Relaxed crystal structures

MgZrSb (I4/mmm), relaxed in r2SCAN:
{"group": "I4/mmm", "cell": {"a": 4.364, "c": 14.818}, "sites": [["Mg", "4e", 0, 0, 0.1607], ["Zr", "4c", 0, 0.5, 0], ["Sb", "4e", 0, 0, 0.3558]]}

YZrSn (P4/nmm), relaxed in r2SCAN:
{"group": "P4/nmm", "origin": 2, "cell": {"a": 4.377, "c": 8.235}, "sites": [["Y", "2c", 0.25, 0.25, 0.3399], ["Zr", "2a", 0.75, 0.25, 0], ["Sn", "2c", 0.25, 0.25, 0.7337]]}

ZrPdSb (Pnma), relaxed in r2SCAN:
{"group": "Pnma", "cell": {"a": 6.837, "b": 4.339, "c": 7.974}, "sites": [["Zr", "4c", 0.0169, 0.25, 0.1969], ["Pd", "4c", 0.1646, 0.25, 0.5744], ["Sb", "4c", 0.2666, 0.25, 0.8949]]}

ZrPdSb (Pnma), relaxed in PBEsol:
{"group": "Pnma", "cell": {"a": 6.76, "b": 4.306, "c": 7.914}, "sites": [["Zr", "4c", 0.0169, 0.25, 0.1961], ["Pd", "4c", 0.1661, 0.25, 0.5733], ["Sb", "4c", 0.2672, 0.25, 0.8939]]}

HfZrSb (P4/nmm), relaxed in r2SCAN:
{"group": "P4/nmm", "origin": 2, "cell": {"a": 4.076, "c": 8.019}, "sites": [["Hf", "2c", 0.25, 0.25, 0.3655], ["Zr", "2a", 0.75, 0.25, 0], ["Sb", "2c", 0.25, 0.25, 0.7261]]}

ZrNiIr (P63/mmc), relaxed in r2SCAN:
{"group": "P6_3/mmc", "cell": {"a": 4.354, "c": 5.468}, "sites": [["Zr", "2c", "1/3", "2/3", 0.25], ["Ni", "2d", "1/3", "2/3", 0.75], ["Ir", "2a", 0, 0, 0]]}

ZrNiIr (Imma), relaxed in r2SCAN:
{"group": "Imma", "cell": {"a": 4.865, "b": 5.288, "c": 7.106}, "sites": [["Zr", "4e", 0, 0.25, 0.1205], ["Ir", "4b", 0, 0, 0.5], ["Ni", "4d", 0.25, 0.25, 0.75]]}

ScZrBi (I4/mmm), relaxed in r2SCAN:
{"group": "I4/mmm", "cell": {"a": 4.242, "c": 16.191}, "sites": [["Sc", "4e", 0, 0, 0.171], ["Zr", "4c", 0, 0.5, 0], ["Bi", "4e", 0, 0, 0.357]]}

YZrSn (I4/mmm), relaxed in r2SCAN:
{"group": "I4/mmm", "cell": {"a": 4.373, "c": 16.546}, "sites": [["Y", "4e", 0, 0, 0.1747], ["Zr", "4c", 0, 0.5, 0], ["Sn", "4e", 0, 0, 0.3686]]}
